Relaxed structures from a DFT study of K at the Σ7 (321)[-111] symmetric tilt grain boundary in fcc Au

They can include metastable forms and reference structures, such as a clean host or a free molecule. Learned potentials proposed many of the starting structures, and made any amorphous part.

A slab (Au131K), relaxed in r2SCAN with the first 18 atoms held:
132
Lattice="9.5251 -4.4549 0 2.3813 8.9099 0 0 0 36.47" pbc="T T F"
Au 7.639 -0.264 16.785
Au 5.258 4.191 16.785
Au 2.877 8.646 16.785
Au 10.143 -1.607 17.227
Au 7.762 2.848 17.227
Au 5.381 7.303 17.227
Au 2.788 1.154 17.635
Au 9.932 1.154 17.635
Au 7.551 5.609 17.635
Au 8.763 -3.309 18.842
Au 6.381 1.146 18.842
Au 4 5.601 18.842
Au 6.585 -1.618 19.24
Au 4.204 2.837 19.24
Au 11.348 2.837 19.24
Au 4.077 -0.269 19.674
Au 1.695 4.186 19.674
Au 8.839 4.186 19.674
Au 7.932 -1.023 6.508
Au 5.551 3.431 6.51
Au 3.17 7.885 6.511
Au 0.691 1.771 6.869
Au 7.835 1.771 6.865
Au 5.455 6.226 6.868
Au 3.108 0.191 7.268
Au 10.25 0.191 7.267
Au 7.871 4.646 7.264
Au 5.434 -1.441 7.707
Au 3.052 3.013 7.707
Au 10.195 3.013 7.707
Au 7.745 -3.101 8.349
Au 5.365 1.353 8.35
Au 2.982 5.807 8.351
Au 0.563 -0.119 9.109
Au 7.707 -0.119 9.108
Au 5.325 4.335 9.109
Au 10.107 -1.694 9.565
Au 7.726 2.761 9.562
Au 5.344 7.215 9.564
Au 2.976 1.17 10.07
Au 10.119 1.17 10.07
Au 7.738 5.625 10.068
Au 5.319 -0.448 10.627
Au 2.937 4.008 10.628
Au 10.081 4.008 10.627
Au 7.725 -2.056 11.197
Au 5.345 2.399 11.197
Au 2.963 6.854 11.198
Au 0.59 0.823 11.78
Au 7.734 0.823 11.779
Au 5.353 5.277 11.78
Au 2.963 -0.773 12.299
Au 10.107 -0.773 12.301
Au 7.726 3.683 12.3
Au 5.344 -2.35 12.823
Au 2.963 2.105 12.823
Au 10.106 2.105 12.823
Au 5.358 0.516 13.394
Au 2.976 4.971 13.395
Au 10.121 4.971 13.394
Au 7.731 -1.108 13.97
Au 5.351 3.347 13.971
Au 2.969 7.802 13.971
Au 0.576 1.744 14.547
Au 7.72 1.744 14.545
Au 5.339 6.199 14.545
Au 2.965 0.195 14.99
Au 10.109 0.196 14.991
Au 7.728 4.651 14.991
Au 5.342 -1.37 15.583
Au 2.961 3.084 15.583
Au 10.105 3.084 15.583
Au 7.711 -3.044 16.236
Au 5.33 1.412 16.235
Au 2.95 5.867 16.235
Au 6.533 5.866 20.249
Au 1.772 1.411 20.251
Au 8.917 1.408 20.252
Au 8.927 -1.376 20.89
Au 6.544 3.079 20.884
Au 4.163 7.535 20.888
Au 6.552 0.186 21.485
Au 4.161 4.634 21.479
Au 11.309 4.641 21.479
Au 6.543 -2.718 21.921
Au 4.163 1.734 21.925
Au 1.778 6.187 21.925
Au 4.168 -1.113 22.502
Au 1.789 3.341 22.509
Au 8.928 3.336 22.497
Au 1.795 0.51 23.081
Au 8.951 0.506 23.091
Au 6.556 4.957 23.075
Au 4.153 6.537 23.639
Au 8.93 -2.354 23.654
Au 6.545 2.094 23.653
Au 6.553 -0.777 24.172
Au 4.162 3.673 24.174
Au 11.305 3.66 24.151
Au 4.175 0.815 24.686
Au 1.8 5.241 24.734
Au 8.932 5.267 24.675
Au 1.778 2.401 25.303
Au 8.92 2.388 25.275
Au 6.531 6.829 25.263
Au 1.759 -0.46 25.832
Au 8.95 -0.444 25.861
Au 6.515 3.999 25.854
Au 8.949 -3.333 26.381
Au 6.583 1.158 26.429
Au 4.161 5.627 26.42
Au 6.54 -1.703 26.874
Au 4.181 2.743 26.881
Au 11.308 2.738 26.866
Au 4.155 -0.154 27.336
Au 8.918 4.34 27.351
Au 1.823 4.247 27.59
Au 9.045 1.361 28.143
Au 1.895 1.435 28.164
Au 6.576 5.791 28.155
Au 9.031 -1.466 28.614
Au 6.745 3.037 28.81
Au 4.363 7.514 28.785
Au 4.222 4.556 29.146
Au 6.828 0.188 29.249
Au 9.208 -4.188 29.278
Au 4.41 1.752 29.516
Au 2.022 6.31 29.547
Au 6.725 -2.683 29.599
Au 4.49 -1.006 29.956
Au 9.273 3.458 29.954
K 1.64 3.158 31.106

A slab (Au131K), relaxed in r2SCAN with the first 18 atoms held:
132
Lattice="9.5251 -4.4549 0 2.3813 8.9099 0 0 0 36.47" pbc="T T F"
Au 7.639 -0.264 16.785
Au 5.258 4.191 16.785
Au 2.877 8.646 16.785
Au 10.143 -1.607 17.227
Au 7.762 2.848 17.227
Au 5.381 7.303 17.227
Au 2.788 1.154 17.635
Au 9.932 1.154 17.635
Au 7.551 5.609 17.635
Au 8.763 -3.309 18.842
Au 6.381 1.146 18.842
Au 4 5.601 18.842
Au 6.585 -1.618 19.24
Au 4.204 2.837 19.24
Au 11.348 2.837 19.24
Au 4.077 -0.269 19.674
Au 1.695 4.186 19.674
Au 8.839 4.186 19.674
Au 7.924 -1.022 6.508
Au 5.543 3.433 6.507
Au 3.163 7.887 6.51
Au 0.684 1.773 6.865
Au 7.827 1.773 6.865
Au 5.447 6.228 6.865
Au 3.101 0.194 7.264
Au 10.242 0.193 7.267
Au 7.863 4.648 7.264
Au 5.426 -1.44 7.704
Au 3.045 3.015 7.703
Au 10.188 3.015 7.706
Au 7.738 -3.1 8.346
Au 5.358 1.355 8.348
Au 2.976 5.809 8.348
Au 0.557 -0.116 9.108
Au 7.701 -0.117 9.107
Au 5.32 4.337 9.107
Au 10.102 -1.693 9.562
Au 7.721 2.763 9.562
Au 5.339 7.218 9.561
Au 2.971 1.172 10.068
Au 10.114 1.173 10.068
Au 7.733 5.627 10.067
Au 5.314 -0.445 10.624
Au 2.933 4.01 10.626
Au 10.076 4.01 10.626
Au 7.721 -2.054 11.195
Au 5.34 2.402 11.196
Au 2.959 6.856 11.196
Au 0.586 0.825 11.778
Au 7.729 0.825 11.779
Au 5.349 5.28 11.777
Au 2.96 -0.771 12.299
Au 10.103 -0.771 12.299
Au 7.722 3.683 12.299
Au 5.34 -2.349 12.821
Au 2.959 2.106 12.822
Au 10.103 2.106 12.822
Au 5.355 0.517 13.394
Au 2.974 4.972 13.394
Au 10.118 4.972 13.395
Au 7.729 -1.107 13.97
Au 5.349 3.348 13.97
Au 2.967 7.803 13.97
Au 0.574 1.745 14.544
Au 7.718 1.744 14.545
Au 5.337 6.198 14.544
Au 2.964 0.196 14.991
Au 10.107 0.196 14.991
Au 7.726 4.651 14.989
Au 5.342 -1.371 15.584
Au 2.96 3.084 15.583
Au 10.105 3.084 15.581
Au 7.71 -3.044 16.236
Au 5.33 1.412 16.236
Au 2.949 5.867 16.234
Au 1.769 1.409 20.248
Au 6.532 5.864 20.246
Au 8.921 1.408 20.254
Au 8.929 -1.373 20.896
Au 6.545 3.079 20.884
Au 4.158 7.533 20.89
Au 6.557 0.187 21.483
Au 4.156 4.639 21.477
Au 11.301 4.638 21.482
Au 6.542 -2.714 21.921
Au 4.159 1.738 21.916
Au 1.774 6.186 21.937
Au 4.168 -1.116 22.488
Au 1.786 3.348 22.52
Au 8.932 3.334 22.499
Au 1.777 0.514 23.07
Au 8.953 0.508 23.113
Au 6.548 4.96 23.067
Au 6.549 2.101 23.642
Au 4.14 6.541 23.646
Au 8.931 -2.348 23.65
Au 6.559 -0.771 24.172
Au 4.151 3.677 24.171
Au 11.292 3.657 24.187
Au 4.153 0.815 24.651
Au 8.929 5.274 24.658
Au 1.783 5.277 24.765
Au 6.529 6.837 25.249
Au 1.772 2.418 25.305
Au 8.955 2.388 25.298
Au 1.734 -0.486 25.803
Au 6.511 3.998 25.83
Au 8.933 -0.438 25.927
Au 8.926 -3.286 26.368
Au 6.579 1.163 26.367
Au 4.146 5.603 26.41
Au 6.545 -1.691 26.885
Au 4.138 2.722 26.889
Au 11.319 2.749 27.094
Au 4.172 -0.125 27.302
Au 8.92 4.366 27.321
Au 1.774 4.398 27.522
Au 1.784 1.256 28.022
Au 6.55 5.803 28.1
Au 9.011 1.462 28.235
Au 6.637 2.999 28.663
Au 4.151 7.4 28.746
Au 9.088 -1.311 28.853
Au 4.279 4.585 29.143
Au 9.002 -4.163 29.175
Au 6.706 0.221 29.199
Au 6.687 -2.527 29.62
Au 4.368 1.72 29.619
Au 4.295 -1.032 29.9
Au 2.084 3.141 29.987
Au 8.974 3.676 29.967
K 1.915 6.259 31.019

A slab (Au132K), relaxed in r2SCAN with the first 18 atoms held:
133
Lattice="9.5251 -4.4549 0 2.3813 8.9099 0 0 0 36.47" pbc="T T F"
Au 7.639 -0.264 16.785
Au 5.258 4.191 16.785
Au 2.877 8.646 16.785
Au 10.143 -1.607 17.227
Au 7.762 2.848 17.227
Au 5.381 7.303 17.227
Au 2.788 1.154 17.635
Au 9.932 1.154 17.635
Au 7.551 5.609 17.635
Au 8.763 -3.309 18.842
Au 6.381 1.146 18.842
Au 4 5.601 18.842
Au 6.585 -1.618 19.24
Au 4.204 2.837 19.24
Au 11.348 2.837 19.24
Au 4.077 -0.269 19.674
Au 1.695 4.186 19.674
Au 8.839 4.186 19.674
Au 7.928 -1.027 6.509
Au 5.548 3.428 6.508
Au 3.166 7.883 6.51
Au 0.688 1.768 6.867
Au 7.832 1.768 6.867
Au 5.45 6.223 6.867
Au 3.104 0.188 7.266
Au 10.247 0.188 7.267
Au 7.866 4.643 7.268
Au 5.43 -1.445 7.706
Au 3.049 3.01 7.706
Au 10.193 3.01 7.706
Au 7.742 -3.105 8.349
Au 5.361 1.35 8.349
Au 2.98 5.805 8.348
Au 0.561 -0.121 9.109
Au 7.705 -0.121 9.109
Au 5.323 4.334 9.107
Au 10.105 -1.696 9.564
Au 7.724 2.758 9.564
Au 5.343 7.214 9.563
Au 2.974 1.168 10.068
Au 10.118 1.168 10.069
Au 7.736 5.623 10.069
Au 5.317 -0.449 10.626
Au 2.936 4.006 10.626
Au 10.079 4.006 10.626
Au 7.724 -2.057 11.197
Au 5.343 2.398 11.197
Au 2.962 6.853 11.196
Au 0.588 0.822 11.779
Au 7.732 0.822 11.78
Au 5.351 5.277 11.779
Au 2.961 -0.773 12.3
Au 10.105 -0.773 12.3
Au 7.724 3.681 12.3
Au 5.342 -2.351 12.823
Au 2.961 2.104 12.823
Au 10.104 2.104 12.823
Au 5.356 0.515 13.394
Au 2.975 4.97 13.393
Au 10.118 4.97 13.394
Au 7.73 -1.109 13.97
Au 5.349 3.346 13.97
Au 2.967 7.801 13.969
Au 0.575 1.743 14.545
Au 7.719 1.743 14.545
Au 5.337 6.198 14.545
Au 2.963 0.195 14.991
Au 10.107 0.195 14.991
Au 7.726 4.65 14.99
Au 5.342 -1.371 15.583
Au 2.961 3.084 15.583
Au 10.105 3.084 15.583
Au 7.711 -3.044 16.235
Au 5.33 1.412 16.235
Au 2.949 5.867 16.235
Au 8.914 1.408 20.249
Au 1.774 1.409 20.252
Au 6.533 5.864 20.25
Au 8.927 -1.376 20.887
Au 6.544 3.079 20.889
Au 4.165 7.534 20.892
Au 6.544 0.185 21.48
Au 4.166 4.638 21.483
Au 11.311 4.64 21.479
Au 6.543 -2.72 21.92
Au 4.163 1.734 21.928
Au 1.782 6.19 21.915
Au 4.17 -1.115 22.505
Au 1.791 3.337 22.501
Au 8.932 3.339 22.497
Au 1.8 0.506 23.088
Au 8.937 0.505 23.078
Au 6.557 4.961 23.084
Au 8.929 -2.358 23.645
Au 6.544 2.094 23.655
Au 4.168 6.549 23.655
Au 6.545 -0.782 24.171
Au 4.164 3.669 24.18
Au 11.31 3.671 24.165
Au 4.177 0.814 24.7
Au 1.793 5.268 24.669
Au 8.935 5.266 24.682
Au 1.787 2.385 25.285
Au 8.926 2.385 25.271
Au 6.549 6.842 25.281
Au 8.902 -0.455 25.844
Au 1.762 -0.464 25.857
Au 6.518 3.991 25.853
Au 8.94 -3.301 26.392
Au 6.561 1.159 26.424
Au 4.182 5.614 26.416
Au 6.554 -1.705 26.908
Au 11.312 2.742 26.897
Au 4.168 2.752 26.93
Au 1.775 4.344 27.343
Au 4.16 -0.129 27.371
Au 8.913 4.323 27.358
Au 1.827 1.336 28.131
Au 8.963 1.367 28.127
Au 6.589 5.806 28.114
Au 9.045 -1.441 28.722
Au 6.664 3.006 28.796
Au 4.288 7.452 28.8
Au 4.357 4.64 29.239
Au 11.477 4.616 29.184
Au 6.738 0.185 29.256
Au 6.682 -2.688 29.627
Au 4.304 1.759 29.633
Au 1.918 6.211 29.621
Au 4.412 -1.035 29.976
Au 2.024 3.429 29.954
Au 9.165 3.44 29.988
K 9.16 -2.395 31.894

A slab (Au131K), relaxed in r2SCAN with the first 18 atoms held:
132
Lattice="9.5251 -4.4549 0 2.3813 8.9099 0 0 0 36.47" pbc="T T F"
Au 7.639 -0.264 16.785
Au 5.258 4.191 16.785
Au 2.877 8.646 16.785
Au 10.143 -1.607 17.227
Au 7.762 2.848 17.227
Au 5.381 7.303 17.227
Au 2.788 1.154 17.635
Au 9.932 1.154 17.635
Au 7.551 5.609 17.635
Au 8.763 -3.309 18.842
Au 6.381 1.146 18.842
Au 4 5.601 18.842
Au 6.585 -1.618 19.24
Au 4.204 2.837 19.24
Au 11.348 2.837 19.24
Au 4.077 -0.269 19.674
Au 1.695 4.186 19.674
Au 8.839 4.186 19.674
Au 7.923 -1.025 6.51
Au 5.543 3.431 6.512
Au 3.161 7.887 6.512
Au 0.683 1.772 6.868
Au 7.826 1.771 6.868
Au 5.445 6.226 6.871
Au 3.098 0.192 7.271
Au 10.242 0.191 7.269
Au 7.862 4.647 7.268
Au 5.425 -1.442 7.709
Au 3.044 3.014 7.708
Au 10.187 3.013 7.709
Au 7.739 -3.102 8.351
Au 5.357 1.353 8.351
Au 2.975 5.808 8.351
Au 0.557 -0.118 9.11
Au 7.702 -0.118 9.109
Au 5.319 4.337 9.111
Au 10.103 -1.693 9.564
Au 7.721 2.761 9.565
Au 5.34 7.217 9.565
Au 2.971 1.172 10.071
Au 10.115 1.172 10.071
Au 7.733 5.626 10.07
Au 5.314 -0.446 10.627
Au 2.933 4.009 10.629
Au 10.077 4.008 10.628
Au 7.722 -2.055 11.197
Au 5.341 2.401 11.198
Au 2.959 6.855 11.199
Au 0.587 0.824 11.78
Au 7.73 0.824 11.779
Au 5.348 5.279 11.781
Au 2.959 -0.772 12.3
Au 10.103 -0.771 12.3
Au 7.722 3.684 12.301
Au 5.34 -2.348 12.823
Au 2.96 2.106 12.825
Au 10.103 2.106 12.824
Au 5.354 0.518 13.395
Au 2.973 4.972 13.396
Au 10.117 4.972 13.394
Au 7.729 -1.107 13.97
Au 5.348 3.348 13.972
Au 2.967 7.803 13.972
Au 0.574 1.745 14.545
Au 7.718 1.744 14.545
Au 5.337 6.2 14.546
Au 2.963 0.196 14.99
Au 10.106 0.196 14.991
Au 7.726 4.652 14.992
Au 5.341 -1.37 15.583
Au 2.96 3.085 15.584
Au 10.104 3.084 15.584
Au 7.711 -3.043 16.235
Au 5.329 1.412 16.235
Au 2.948 5.866 16.235
Au 6.529 5.862 20.247
Au 1.771 1.411 20.252
Au 8.918 1.41 20.25
Au 8.927 -1.378 20.89
Au 6.543 3.082 20.884
Au 4.159 7.537 20.884
Au 6.546 0.187 21.477
Au 4.16 4.637 21.486
Au 11.304 4.641 21.483
Au 6.536 -2.721 21.918
Au 4.158 1.738 21.923
Au 1.778 6.193 21.927
Au 4.164 -1.116 22.489
Au 1.787 3.341 22.509
Au 8.928 3.342 22.5
Au 1.788 0.509 23.08
Au 8.937 0.51 23.075
Au 6.546 4.961 23.085
Au 6.538 2.105 23.64
Au 4.155 6.552 23.645
Au 8.928 -2.357 23.654
Au 6.535 -0.782 24.154
Au 4.151 3.676 24.194
Au 11.297 3.68 24.176
Au 4.163 0.825 24.677
Au 1.795 5.275 24.692
Au 8.927 5.276 24.68
Au 1.8 2.39 25.294
Au 8.915 2.39 25.278
Au 6.525 6.843 25.264
Au 1.749 -0.456 25.84
Au 8.914 -0.451 25.828
Au 6.495 3.989 25.844
Au 8.946 -3.285 26.414
Au 6.538 1.133 26.377
Au 4.163 5.608 26.457
Au 6.545 -1.695 26.877
Au 11.302 2.757 26.907
Au 4.178 2.796 27.002
Au 4.134 -0.128 27.331
Au 8.893 4.349 27.339
Au 1.783 4.344 27.368
Au 8.969 1.317 28.111
Au 1.822 1.402 28.137
Au 6.47 5.715 28.105
Au 6.636 2.941 28.673
Au 4.242 7.47 28.714
Au 9.067 -1.451 28.755
Au 6.717 0.141 29.222
Au 11.452 4.633 29.199
Au 6.682 -2.698 29.575
Au 4.321 1.668 29.61
Au 1.897 6.245 29.598
Au 4.374 -1.141 29.905
Au 9.08 3.435 29.933
Au 2.29 3.524 29.901
K 5.096 4.894 31.055
